Relaxed structures from a DFT study of these cases:
- W on In's site with added H near the interface of amorphous Al2O3 on bixbyite In2O3(001)
- W on In's site near the interface of amorphous Al2O3 on bixbyite In2O3(001)

They can include metastable forms and reference structures, such as a clean host or a free molecule. Learned potentials proposed many of the starting structures, and made any amorphous part.

A periodic cell (Al44In47O138W, charge +1), relaxed in r2SCAN:
230
Lattice="10.1571 0 0 0 10.1571 0 0 0 26.5713" pbc="T T T"
O 6.502 4.045 0.112
O 1.974 4.54 0.269
O 3.888 9.486 0.335
In 2.688 7.784 0.937
In 0.219 9.841 1.049
In 7.884 2.707 1.104
In 0.091 4.977 1.068
In 7.606 7.764 1.124
In 5.3 0.586 1.232
In 2.713 2.801 1.22
In 5.353 5.442 1.248
O 9.322 1.25 2.083
O 1.2 6.448 2.139
O 6.316 9.108 2.117
O 4.206 4.047 2.229
O 4.01 6.802 2.322
O 1.722 9.178 2.397
O 3.668 1.351 2.53
O 8.749 4.144 2.48
O 6.802 6.349 2.516
O 9.076 8.662 2.46
O 6.511 1.755 2.614
O 1.38 3.641 2.671
In 7.83 0.13 3.299
In 2.656 5.257 3.298
In 0.478 7.769 3.636
In 5.523 7.771 3.643
In 4.916 2.684 3.746
In 9.98 2.688 3.66
In 2.66 0.173 3.963
In 7.801 5.235 4.047
O 4.008 8.744 4.729
O 1.345 1.727 4.833
O 6.438 3.695 4.813
O 9.116 6.811 4.831
O 6.797 9.204 4.842
O 8.739 1.28 4.857
O 3.642 4.149 4.916
O 1.73 6.349 4.889
O 6.328 6.449 5.231
O 1.249 9.12 5.188
O 4.09 1.354 5.272
O 9.218 4.035 5.281
In 0.143 0.502 6.179
In 2.681 2.715 6.221
In 7.753 2.688 6.192
In 5.21 4.915 6.207
In 0.166 5.588 6.226
In 2.686 7.801 6.173
In 7.756 7.789 6.186
In 5.228 9.975 6.171
O 6.318 1.36 7.183
O 4.117 6.464 7.185
O 9.182 9.143 7.162
O 1.257 4.067 7.334
O 6.774 4.116 7.545
O 3.653 9.217 7.527
O 1.689 1.285 7.573
O 8.767 6.389 7.646
O 1.36 6.851 7.64
O 6.425 8.742 7.61
O 9.059 1.739 7.659
O 3.989 3.689 7.704
In 7.735 0.144 8.388
In 2.7 5.306 8.401
In 0.439 2.659 8.724
In 5.545 2.689 8.746
In 4.893 7.803 8.722
In 9.997 7.858 8.705
In 7.71 5.246 9.04
In 2.699 0.188 9.064
O 6.787 1.256 9.944
O 6.464 6.823 9.865
O 1.339 8.805 9.905
O 8.726 9.154 9.943
O 3.99 1.761 9.95
O 9.206 3.775 9.963
O 3.648 6.373 9.966
O 1.512 4.413 10.21
O 6.404 4.047 10.312
O 4.122 9.166 10.288
O 1.224 1.449 10.359
O 9.375 6.355 10.498
In 7.773 2.661 11.235
In 5.187 0.54 11.331
W 0.118 4.936 11.32
In 5.248 5.585 11.278
In 7.677 7.848 11.32
In 2.733 7.867 11.267
In 0.114 10.017 11.314
In 2.673 2.629 11.414
O 4.087 4.034 12.162
O 1.082 6.318 12.305
O 6.242 9.144 12.287
O 9.169 1.448 12.41
O 8.911 4.344 12.46
O 6.418 1.85 12.643
O 6.801 6.349 12.617
O 1.235 3.716 12.673
O 3.996 6.877 12.684
O 9.076 8.811 12.663
O 1.671 9.116 12.68
O 3.596 1.286 12.878
In 2.742 5.288 13.392
In 7.636 0.155 13.482
In 0.368 7.754 13.837
In 4.911 2.723 13.893
In 10.03 2.674 13.984
In 5.488 7.747 13.972
In 7.835 5.349 14.184
In 2.565 0.017 14.315
O 3.753 4.199 14.807
O 8.889 7.005 14.886
O 6.967 8.958 14.918
O 4.151 9.016 15.046
O 1.086 1.386 15.101
O 6.725 3.573 15.091
O 8.693 1.142 15.228
O 5.815 1.216 15.196
O 9.349 4.206 15.237
O 2.094 6.294 15.209
O 6.049 6.118 15.256
O 1.098 8.903 15.467
Al 7.245 1.997 15.808
Al 7.998 8.096 15.991
Al 4.787 0.124 16.115
Al 10.147 0.164 16.137
O 3.361 1.164 16.273
Al 6.038 4.734 16.297
Al 3.036 4.899 16.29
O 1.565 3.85 16.386
Al 0.026 4.767 16.703
Al 1.664 7.289 16.678
Al 1.933 2.083 16.757
O 9.135 9.07 16.959
O 4.623 4.076 17.11
O 0.099 6.491 17.181
O 7.492 4.861 17.389
O 7.062 7.576 17.367
O 0.644 1.075 17.553
O 7.286 2.058 17.559
O 2.837 6.106 17.614
O 5.593 9.879 17.594
O 1.463 8.488 18.031
O 9.762 3.913 18.29
Al 8.004 3.444 18.44
Al 7.609 6.304 18.42
Al 9.872 8.139 18.399
O 2.453 2.794 18.454
Al 4.179 3.195 18.571
Al 5.859 8.276 18.597
Al 6.51 0.801 18.733
O 4.139 7.975 18.96
Al 0.764 0.709 19.3
Al 1.094 3.598 19.349
O 5.01 1.802 19.372
Al 3.334 6.204 19.396
O 6.221 6.588 19.405
Al 2.61 8.716 19.358
O 8.918 6.946 19.461
O 6.823 9.396 19.614
O 9.749 9.538 19.628
O 6.928 3.918 19.719
O 4.286 4.565 19.655
O 2.468 0.272 19.758
O 7.722 1.454 20.019
O 0.309 2.206 20.173
O 1.872 4.903 20.224
O 2.108 7.331 20.304
Al 5.95 5.326 20.612
Al 8.24 9.838 20.676
Al 3.95 1.014 20.78
Al 6.508 2.573 20.922
O 4.3 6.266 21.215
Al 8.582 6.787 21.274
Al 3.716 4.245 21.43
O 3.118 2.485 21.504
Al 9.293 2.28 21.586
Al 1.67 6.172 21.646
O 5.559 1.227 21.729
O 7.321 5.68 21.74
O 5.466 3.946 21.79
O 7.913 8.376 21.805
O 3.753 9.502 21.764
O 9.182 0.548 22.018
O 10.064 6.118 22.01
O 7.782 2.96 22.098
Al 4.004 7.724 22.197
O 0.172 3.4 22.514
O 2.507 4.686 22.675
Al 1.852 2.867 22.821
O 1.506 0.983 22.931
O 2.413 7.362 22.861
Al 6.957 4.24 23.091
Al 2.946 0.001 23.196
Al 6.958 8.299 23.35
Al 0.022 0.084 23.4
Al 9.971 4.961 23.415
Al 5.748 1.191 23.478
O 5.234 7.748 23.488
O 0.122 8.579 23.945
O 6.919 10.028 23.977
O 4.122 0.931 24.111
O 6.183 2.738 24.156
O 8.446 4.67 24.175
O 6.136 5.398 24.165
O 7.964 7.373 24.435
Al 1.768 7.717 24.539
O 1.685 3.165 24.6
O 0.871 5.884 24.562
O 2.504 9.366 24.653
O 9.511 1.07 24.775
Al 4.847 6.372 24.886
Al 2.346 4.89 25.158
O 4.126 4.6 25.303
Al 7.5 5.793 25.268
Al 7.945 0.366 25.37
O 3.15 6.823 25.441
Al 9.463 7.777 25.388
Al 0.488 2.266 25.568
Al 5.288 3.286 25.567
Al 3.244 0.489 25.742
O 6.035 6.747 26.285
O 0.892 8.079 26.316
O 8.627 9.158 26.298
O 4.239 2.024 26.422
O 1.611 1.185 26.52
O 6.96 1.188 26.509
O 8.806 6.346 26.541
O 9.609 3.239 26.554

A periodic cell (Al44In47O138W, charge +3), relaxed in r2SCAN:
230
Lattice="10.1571 0 0 0 10.1571 0 0 0 26.5713" pbc="T T T"
O 9.619 3.236 -0.001
O 6.493 4.031 0.136
O 1.984 4.554 0.302
O 3.883 9.492 0.354
In 2.691 7.788 0.932
In 0.22 9.844 1.047
In 7.886 2.706 1.104
In 0.083 4.986 1.061
In 7.597 7.766 1.118
In 5.303 0.59 1.231
In 2.71 2.795 1.222
In 5.345 5.438 1.243
O 9.322 1.247 2.104
O 6.311 9.109 2.131
O 4.201 4.052 2.249
O 1.185 6.443 2.159
O 4.001 6.803 2.335
O 1.713 9.177 2.418
O 3.667 1.349 2.549
O 8.75 4.143 2.497
O 6.791 6.35 2.529
O 9.064 8.661 2.477
O 6.51 1.754 2.633
O 1.388 3.625 2.696
In 7.824 0.128 3.296
In 2.646 5.256 3.29
In 0.468 7.772 3.635
In 5.512 7.771 3.634
In 4.911 2.683 3.743
In 9.973 2.686 3.657
In 2.651 0.173 3.962
In 7.791 5.235 4.044
O 4.004 8.741 4.749
O 6.426 3.695 4.832
O 8.727 1.278 4.876
O 1.331 1.724 4.856
O 3.631 4.152 4.935
O 1.726 6.346 4.904
O 9.109 6.813 4.854
O 6.788 9.208 4.859
O 6.318 6.451 5.249
O 1.241 9.119 5.211
O 4.08 1.356 5.292
O 9.202 4.035 5.303
In 0.13 0.503 6.177
In 2.67 2.717 6.215
In 7.743 2.684 6.191
In 5.198 4.914 6.2
In 0.157 5.589 6.218
In 2.676 7.799 6.17
In 7.739 7.791 6.184
In 5.217 9.972 6.166
O 6.305 1.358 7.194
O 4.107 6.462 7.199
O 9.164 9.147 7.168
O 1.247 4.07 7.335
O 3.64 9.215 7.543
O 1.678 1.291 7.594
O 6.755 4.109 7.56
O 1.343 6.85 7.65
O 6.41 8.742 7.628
O 9.049 1.735 7.678
O 3.973 3.688 7.723
O 8.748 6.392 7.669
In 7.717 0.147 8.386
In 2.687 5.307 8.39
In 0.435 2.663 8.724
In 5.531 2.687 8.745
In 4.871 7.808 8.725
In 9.98 7.87 8.692
In 7.677 5.248 9.04
In 2.686 0.19 9.071
O 6.767 1.262 9.945
O 6.438 6.826 9.873
O 1.321 8.808 9.893
O 8.71 9.153 9.942
O 3.973 1.771 9.963
O 9.181 3.746 9.961
O 3.623 6.376 9.966
O 1.477 4.372 10.169
O 6.378 4.061 10.322
O 4.102 9.174 10.299
O 1.212 1.442 10.375
O 9.343 6.326 10.474
In 7.747 2.669 11.235
In 5.163 0.555 11.346
W 0.107 4.947 11.295
In 5.214 5.594 11.296
In 2.712 7.872 11.271
In 7.651 7.86 11.327
In 0.104 10.005 11.323
In 2.652 2.64 11.426
O 4.042 4.055 12.194
O 1.087 6.312 12.178
O 6.229 9.16 12.275
O 9.143 1.452 12.384
O 8.901 4.365 12.432
O 6.393 1.866 12.635
O 6.778 6.355 12.606
O 1.214 3.74 12.665
O 3.975 6.875 12.679
O 9.068 8.8 12.65
O 1.66 9.133 12.654
O 3.575 1.308 12.876
In 2.699 5.319 13.45
In 7.619 0.154 13.484
In 4.886 2.736 13.915
In 0.374 7.753 13.873
In 9.996 2.69 13.971
In 5.462 7.744 13.989
In 7.814 5.369 14.188
In 2.521 0.035 14.327
O 3.756 4.261 14.847
O 8.837 7.034 14.86
O 6.931 8.969 14.914
O 1.814 6.508 14.965
O 4.12 9.017 15.019
O 1.055 1.446 15.086
O 6.703 3.573 15.069
O 5.787 1.218 15.175
O 8.661 1.154 15.196
O 9.32 4.215 15.207
O 6.025 6.102 15.246
O 1.025 9.027 15.429
Al 7.215 1.997 15.801
Al 7.973 8.11 15.991
Al 4.768 0.114 16.101
Al 10.1 0.189 16.135
O 3.336 1.167 16.219
O 1.547 3.851 16.33
Al 6.061 4.731 16.309
Al 3.126 4.674 16.442
Al 1.636 7.238 16.634
Al 1.897 2.066 16.731
Al 10.153 4.752 16.686
O 9.104 9.08 16.961
O 4.686 3.976 17.14
O 0.077 6.468 17.152
O 7.045 7.548 17.347
O 7.509 4.845 17.383
O 7.273 2.043 17.544
O 2.849 6.071 17.488
O 0.629 1.076 17.55
O 5.579 9.865 17.575
O 1.466 8.446 17.979
O 9.76 3.88 18.261
O 2.465 2.831 18.392
Al 8.002 3.411 18.448
Al 7.623 6.295 18.415
Al 9.87 8.145 18.39
Al 4.202 3.142 18.627
Al 5.854 8.251 18.584
Al 6.51 0.776 18.724
O 4.126 7.925 18.899
Al 0.766 0.705 19.306
Al 1.088 3.601 19.33
Al 2.614 8.707 19.308
O 5.009 1.749 19.379
Al 3.309 6.185 19.379
O 6.231 6.573 19.396
O 8.928 6.946 19.448
O 6.827 9.375 19.595
O 9.76 9.532 19.617
O 2.477 0.261 19.725
O 6.915 3.901 19.71
O 4.274 4.553 19.651
O 7.724 1.445 19.997
O 1.849 4.945 20.143
O 0.327 2.21 20.169
O 2.118 7.344 20.284
Al 5.965 5.328 20.616
Al 8.244 9.831 20.669
Al 3.965 0.989 20.797
Al 6.531 2.56 20.932
O 4.31 6.259 21.206
Al 8.594 6.788 21.27
Al 3.752 4.239 21.444
O 3.134 2.481 21.491
Al 9.32 2.28 21.599
Al 1.675 6.177 21.623
O 5.577 1.22 21.738
O 7.338 5.676 21.737
O 5.487 3.942 21.792
O 7.918 8.375 21.801
O 3.76 9.502 21.766
O 9.198 0.545 22.006
O 10.076 6.121 22.007
O 7.803 2.956 22.096
Al 4.013 7.717 22.194
O 0.188 3.401 22.52
O 2.499 4.686 22.624
Al 1.867 2.871 22.821
O 1.518 0.987 22.94
O 2.42 7.358 22.852
Al 6.978 4.237 23.097
Al 2.954 10.155 23.204
Al 6.966 8.3 23.349
Al 0.03 0.084 23.4
Al 9.991 4.967 23.414
Al 5.758 1.188 23.488
O 5.241 7.741 23.489
O 0.133 8.58 23.954
O 6.927 10.026 23.984
O 4.128 0.933 24.119
O 6.198 2.736 24.165
O 8.465 4.674 24.177
O 6.149 5.392 24.174
O 7.973 7.382 24.442
Al 1.777 7.713 24.529
O 1.697 3.183 24.607
O 0.886 5.89 24.572
O 2.514 9.36 24.66
O 9.517 1.072 24.776
Al 4.858 6.376 24.885
Al 2.352 4.902 25.191
O 4.131 4.604 25.311
Al 7.517 5.802 25.26
Al 7.951 0.366 25.373
Al 9.473 7.784 25.394
O 3.157 6.825 25.452
Al 0.493 2.272 25.563
Al 5.293 3.285 25.568
Al 3.246 0.487 25.746
O 6.043 6.748 26.295
O 0.895 8.087 26.336
O 8.634 9.161 26.312
O 4.242 2.025 26.434
O 1.611 1.19 26.528
O 6.97 1.178 26.526
O 8.81 6.348 26.55

A periodic cell (Al44In47O138W, charge +3), relaxed in HSE06:
230
Lattice="10.1571 0 0 0 10.1571 0 0 0 26.5713" pbc="T T T"
O 9.613 3.233 0.011
O 6.458 3.995 0.187
O 1.976 4.529 0.299
O 3.883 9.504 0.372
In 2.701 7.797 0.941
In 7.888 2.699 1.116
In 0.09 4.976 1.071
In 7.616 7.766 1.133
In 0.227 9.848 1.068
In 5.311 0.589 1.239
In 2.722 2.796 1.237
In 5.363 5.439 1.266
O 9.327 1.246 2.121
O 6.324 9.105 2.137
O 1.188 6.433 2.17
O 4.2 4.062 2.267
O 4.009 6.805 2.336
O 1.716 9.176 2.429
O 8.758 4.139 2.507
O 6.803 6.355 2.541
O 9.073 8.666 2.494
O 3.676 1.353 2.562
O 6.51 1.741 2.644
O 1.398 3.622 2.706
In 7.83 0.131 3.307
In 2.648 5.254 3.299
In 0.478 7.768 3.641
In 5.523 7.776 3.639
In 9.984 2.686 3.665
In 4.918 2.686 3.75
In 2.662 0.174 3.97
In 7.803 5.234 4.054
O 6.436 3.696 4.837
O 4.017 8.745 4.754
O 8.741 1.283 4.881
O 1.343 1.723 4.865
O 3.643 4.151 4.948
O 1.734 6.349 4.909
O 9.119 6.81 4.864
O 6.795 9.207 4.865
O 1.255 9.122 5.213
O 4.09 1.357 5.297
O 9.21 4.04 5.309
O 6.331 6.451 5.252
In 0.142 0.506 6.179
In 2.683 2.717 6.223
In 7.754 2.687 6.195
In 5.209 4.917 6.203
In 0.168 5.59 6.224
In 2.687 7.803 6.171
In 7.747 7.793 6.187
In 5.228 9.976 6.171
O 6.319 1.361 7.197
O 4.117 6.465 7.201
O 9.172 9.152 7.165
O 1.261 4.073 7.345
O 3.653 9.216 7.546
O 1.688 1.297 7.601
O 6.762 4.111 7.562
O 1.351 6.851 7.644
O 6.421 8.748 7.629
O 9.063 1.735 7.676
O 3.985 3.694 7.728
O 8.759 6.397 7.679
In 7.729 0.151 8.385
In 2.7 5.316 8.386
In 0.44 2.665 8.727
In 5.54 2.692 8.745
In 4.884 7.811 8.723
In 9.993 7.878 8.682
In 7.685 5.247 9.04
In 2.697 0.195 9.071
O 6.777 1.272 9.938
O 6.45 6.825 9.875
O 1.335 8.813 9.882
O 8.723 9.15 9.933
O 3.984 1.772 9.969
O 9.187 3.747 9.962
O 3.636 6.384 9.963
O 1.475 4.384 10.175
O 6.386 4.065 10.319
O 4.113 9.18 10.293
O 1.225 1.448 10.376
O 9.372 6.322 10.479
In 7.753 2.671 11.23
In 5.176 0.561 11.34
W 0.121 4.956 11.299
In 5.221 5.595 11.297
In 2.731 7.882 11.267
In 7.655 7.869 11.324
In 0.119 10.002 11.316
In 2.664 2.644 11.433
O 4.047 4.066 12.204
O 1.09 6.301 12.201
O 6.247 9.173 12.263
O 9.148 1.454 12.378
O 8.918 4.369 12.426
O 6.401 1.866 12.629
O 6.782 6.364 12.602
O 9.077 8.804 12.633
O 1.675 9.132 12.633
O 1.228 3.743 12.661
O 3.98 6.875 12.679
O 3.581 1.319 12.875
In 7.637 0.153 13.473
In 2.71 5.33 13.471
In 4.892 2.736 13.908
In 0.38 7.771 13.88
In 10.001 2.701 13.95
In 5.467 7.751 13.987
In 7.819 5.38 14.184
In 2.513 0.05 14.321
O 3.755 4.252 14.859
O 8.845 7.036 14.85
O 6.944 8.968 14.896
O 1.828 6.542 14.979
O 4.13 9.041 14.988
O 1.055 1.493 15.082
O 6.701 3.577 15.065
O 5.779 1.233 15.182
O 8.652 1.161 15.19
O 9.311 4.205 15.195
O 6.037 6.104 15.241
O 0.978 9.111 15.352
Al 7.21 2.003 15.799
Al 7.981 8.11 15.979
Al 4.764 0.119 16.095
Al 10.083 0.214 16.116
O 3.326 1.159 16.21
O 1.541 3.851 16.336
Al 6.066 4.731 16.303
Al 3.137 4.626 16.467
Al 1.891 2.06 16.718
Al 10.132 4.718 16.683
Al 1.646 7.134 16.685
O 9.111 9.079 16.95
O 4.706 3.961 17.148
O 0.067 6.424 17.151
O 7.054 7.55 17.34
O 7.512 4.843 17.386
O 0.633 1.07 17.544
O 7.274 2.039 17.545
O 2.864 6.022 17.513
O 5.576 9.865 17.571
O 1.467 8.406 17.954
O 9.754 3.861 18.263
O 2.476 2.834 18.38
Al 7.996 3.407 18.448
Al 7.633 6.299 18.408
Al 9.864 8.162 18.377
Al 4.213 3.134 18.636
Al 5.859 8.249 18.577
Al 6.508 0.773 18.725
O 4.131 7.913 18.887
Al 0.775 0.707 19.299
Al 1.097 3.599 19.323
Al 2.615 8.69 19.288
O 5.007 1.737 19.386
Al 3.33 6.175 19.401
O 6.239 6.566 19.388
O 8.932 6.958 19.441
O 6.835 9.373 19.585
O 9.768 9.537 19.606
O 2.479 0.241 19.716
O 6.917 3.889 19.715
O 4.287 4.542 19.661
O 7.723 1.438 20.005
O 1.86 4.94 20.139
O 0.337 2.208 20.165
O 2.133 7.339 20.283
Al 5.976 5.322 20.614
Al 8.252 9.832 20.663
Al 3.968 0.982 20.806
Al 6.536 2.557 20.942
O 4.314 6.261 21.198
Al 8.601 6.791 21.265
Al 3.759 4.228 21.444
O 3.138 2.474 21.494
Al 9.325 2.276 21.596
Al 1.689 6.172 21.622
O 5.577 1.226 21.748
O 7.348 5.676 21.729
O 5.496 3.946 21.799
O 7.924 8.378 21.798
O 3.764 9.505 21.777
O 9.214 0.542 22.003
O 10.087 6.124 21.999
O 7.81 2.953 22.103
Al 4.018 7.716 22.195
O 0.191 3.403 22.51
O 2.503 4.679 22.614
Al 1.865 2.871 22.819
O 2.431 7.352 22.854
O 1.526 0.99 22.952
Al 6.99 4.241 23.102
Al 2.965 0.004 23.215
Al 6.971 8.313 23.348
Al 0.038 0.09 23.407
Al 10.01 4.971 23.407
Al 5.761 1.198 23.498
O 5.254 7.736 23.483
O 0.151 8.589 23.968
O 6.931 10.035 23.99
O 4.135 0.938 24.132
O 6.202 2.742 24.178
O 8.481 4.7 24.17
O 6.168 5.396 24.186
O 7.986 7.416 24.448
Al 1.794 7.711 24.535
O 1.684 3.189 24.602
O 0.907 5.892 24.566
O 2.532 9.359 24.667
O 9.52 1.075 24.781
Al 4.867 6.365 24.898
Al 2.354 4.896 25.195
Al 7.539 5.841 25.244
O 4.133 4.603 25.297
Al 7.958 0.367 25.381
Al 9.49 7.806 25.407
O 3.17 6.826 25.469
Al 0.495 2.277 25.573
Al 5.29 3.285 25.581
Al 3.248 0.491 25.758
O 6.059 6.732 26.305
O 8.649 9.171 26.331
O 4.238 2.024 26.446
O 0.91 8.097 26.35
O 1.611 1.195 26.538
O 6.979 1.169 26.54
O 8.822 6.363 26.55

A periodic cell (Al44In47O138W, charge +2, net moment 1 μB), relaxed in HSE06:
230
Lattice="10.1571 0 0 0 10.1571 0 0 0 26.5713" pbc="T T T"
O 9.597 3.236 0.009
O 6.447 3.997 0.187
O 1.96 4.524 0.284
O 3.873 9.507 0.37
In 2.689 7.798 0.945
In 7.875 2.701 1.12
In 0.083 4.975 1.073
In 7.606 7.77 1.136
In 0.216 9.851 1.07
In 5.297 0.592 1.244
In 2.712 2.803 1.238
In 5.351 5.443 1.266
O 9.316 1.251 2.118
O 6.314 9.108 2.137
O 1.186 6.437 2.162
O 4.19 4.065 2.265
O 4.002 6.808 2.337
O 1.709 9.181 2.426
O 8.747 4.142 2.502
O 6.793 6.358 2.535
O 9.067 8.673 2.485
O 3.664 1.359 2.562
O 6.498 1.744 2.643
O 1.384 3.631 2.701
In 7.822 0.135 3.313
In 2.643 5.257 3.308
In 0.472 7.771 3.639
In 5.517 7.778 3.649
In 9.976 2.689 3.673
In 4.908 2.692 3.759
In 2.655 0.177 3.978
In 7.793 5.238 4.055
O 6.43 3.7 4.838
O 9.11 6.814 4.835
O 4.008 8.748 4.755
O 8.735 1.287 4.878
O 1.338 1.725 4.864
O 3.641 4.153 4.947
O 1.725 6.355 4.904
O 6.789 9.208 4.862
O 6.321 6.454 5.245
O 1.248 9.124 5.208
O 4.085 1.358 5.296
O 9.206 4.043 5.297
In 0.136 0.504 6.191
In 2.679 2.72 6.234
In 7.752 2.697 6.206
In 5.209 4.92 6.222
In 0.155 5.597 6.224
In 2.676 7.803 6.181
In 7.748 7.794 6.19
In 5.223 9.981 6.181
O 6.317 1.37 7.194
O 4.102 6.466 7.197
O 9.174 9.144 7.174
O 1.255 4.071 7.331
O 3.645 9.217 7.543
O 1.687 1.297 7.598
O 6.775 4.127 7.567
O 8.744 6.398 7.615
O 1.339 6.851 7.644
O 6.411 8.757 7.622
O 9.069 1.732 7.659
O 3.987 3.699 7.726
In 7.73 0.155 8.385
In 2.683 5.313 8.403
In 0.438 2.671 8.734
In 4.877 7.81 8.728
In 9.964 7.833 8.719
In 5.552 2.708 8.759
In 2.689 0.186 9.077
In 7.734 5.255 9.066
O 6.785 1.277 9.935
O 3.992 1.756 9.949
O 9.177 3.708 9.945
O 6.43 6.83 9.856
O 1.324 8.796 9.896
O 8.721 9.168 9.931
O 3.634 6.394 9.955
O 1.504 4.431 10.162
O 6.394 4.062 10.314
O 4.098 9.173 10.298
O 1.234 1.434 10.357
O 9.262 6.319 10.404
In 7.775 2.684 11.239
In 5.194 0.545 11.323
W 0.123 4.93 11.304
In 5.235 5.597 11.274
In 7.689 7.827 11.302
In 2.715 7.859 11.274
In 0.113 10.012 11.303
In 2.675 2.628 11.417
O 4.078 4.044 12.136
O 6.273 9.159 12.242
O 1.118 6.317 12.332
O 9.162 1.439 12.381
O 8.898 4.365 12.46
O 6.42 1.853 12.622
O 6.785 6.36 12.599
O 9.085 8.807 12.625
O 1.265 3.673 12.666
O 3.993 6.872 12.668
O 1.674 9.14 12.65
O 3.615 1.286 12.854
In 2.733 5.273 13.395
In 7.643 0.15 13.466
In 0.369 7.76 13.81
In 4.917 2.708 13.893
In 10.04 2.674 13.957
In 5.5 7.731 13.954
In 7.847 5.342 14.166
In 2.568 0.014 14.308
O 3.767 4.182 14.787
O 8.897 7 14.84
O 6.985 8.935 14.876
O 4.18 9.032 14.983
O 1.079 1.377 15.066
O 6.725 3.567 15.071
O 8.69 1.135 15.189
O 5.83 1.214 15.177
O 9.345 4.177 15.22
O 6.076 6.106 15.232
O 2.148 6.274 15.226
O 1.095 8.905 15.415
Al 7.257 1.997 15.796
Al 8.007 8.075 15.967
Al 4.801 0.117 16.089
Al 0.003 0.151 16.109
O 3.359 1.145 16.214
Al 6.049 4.727 16.284
Al 3.046 4.877 16.284
O 1.571 3.828 16.357
Al 1.943 2.069 16.737
Al 0.025 4.729 16.687
Al 1.665 7.218 16.701
O 9.145 9.057 16.924
O 4.631 4.07 17.098
O 0.086 6.453 17.144
O 7.072 7.57 17.35
O 7.494 4.853 17.383
O 0.665 1.052 17.527
O 7.292 2.054 17.547
O 2.83 6.063 17.63
O 5.594 9.878 17.575
O 1.458 8.45 18.014
O 9.766 3.893 18.276
O 2.462 2.788 18.432
Al 8.005 3.436 18.438
Al 7.618 6.3 18.41
Al 9.861 8.154 18.385
Al 4.186 3.198 18.569
Al 5.865 8.272 18.586
Al 6.504 0.803 18.727
O 4.142 7.963 18.936
Al 0.774 0.71 19.285
Al 1.105 3.594 19.338
Al 2.613 8.701 19.339
O 5.005 1.797 19.365
Al 3.34 6.193 19.404
O 6.233 6.587 19.397
O 8.925 6.952 19.446
O 6.828 9.399 19.596
O 9.748 9.549 19.603
O 2.47 0.254 19.746
O 6.938 3.916 19.719
O 4.298 4.561 19.655
O 7.718 1.455 20.018
O 0.314 2.204 20.16
O 1.884 4.897 20.215
O 2.126 7.329 20.306
Al 5.957 5.329 20.61
Al 8.244 9.844 20.663
Al 3.949 1.014 20.783
Al 6.513 2.578 20.927
O 4.304 6.267 21.208
Al 8.588 6.792 21.265
Al 3.72 4.24 21.425
O 3.117 2.482 21.505
Al 9.297 2.281 21.58
Al 1.685 6.168 21.644
O 5.555 1.238 21.733
O 7.328 5.686 21.738
O 5.473 3.954 21.792
O 7.916 8.382 21.798
O 3.754 9.51 21.778
O 9.197 0.548 22.01
O 10.075 6.126 22.003
O 7.785 2.958 22.106
Al 4.006 7.725 22.196
O 0.173 3.404 22.505
O 2.507 4.682 22.665
Al 1.849 2.873 22.821
O 2.423 7.356 22.868
O 1.512 0.992 22.955
Al 6.967 4.249 23.095
Al 2.955 0.012 23.21
Al 6.958 8.318 23.343
Al 0.025 0.097 23.408
Al 9.991 4.97 23.407
Al 5.746 1.208 23.483
O 5.242 7.742 23.486
O 0.139 8.595 23.968
O 6.916 10.043 23.983
O 4.125 0.943 24.13
O 6.184 2.747 24.177
O 8.461 4.702 24.17
O 6.15 5.4 24.188
O 7.972 7.419 24.446
Al 1.782 7.72 24.542
O 1.664 3.181 24.604
O 0.887 5.893 24.567
O 2.521 9.367 24.665
O 9.505 1.076 24.785
Al 4.852 6.37 24.899
Al 2.34 4.889 25.175
Al 7.523 5.845 25.243
O 4.12 4.607 25.308
Al 7.941 0.369 25.379
Al 9.476 7.808 25.405
O 3.158 6.834 25.472
Al 0.479 2.276 25.579
Al 5.277 3.288 25.582
Al 3.239 0.495 25.756
O 6.046 6.737 26.304
O 0.898 8.101 26.347
O 8.633 9.173 26.327
O 4.225 2.026 26.445
O 1.598 1.196 26.541
O 6.964 1.172 26.54
O 8.809 6.367 26.548
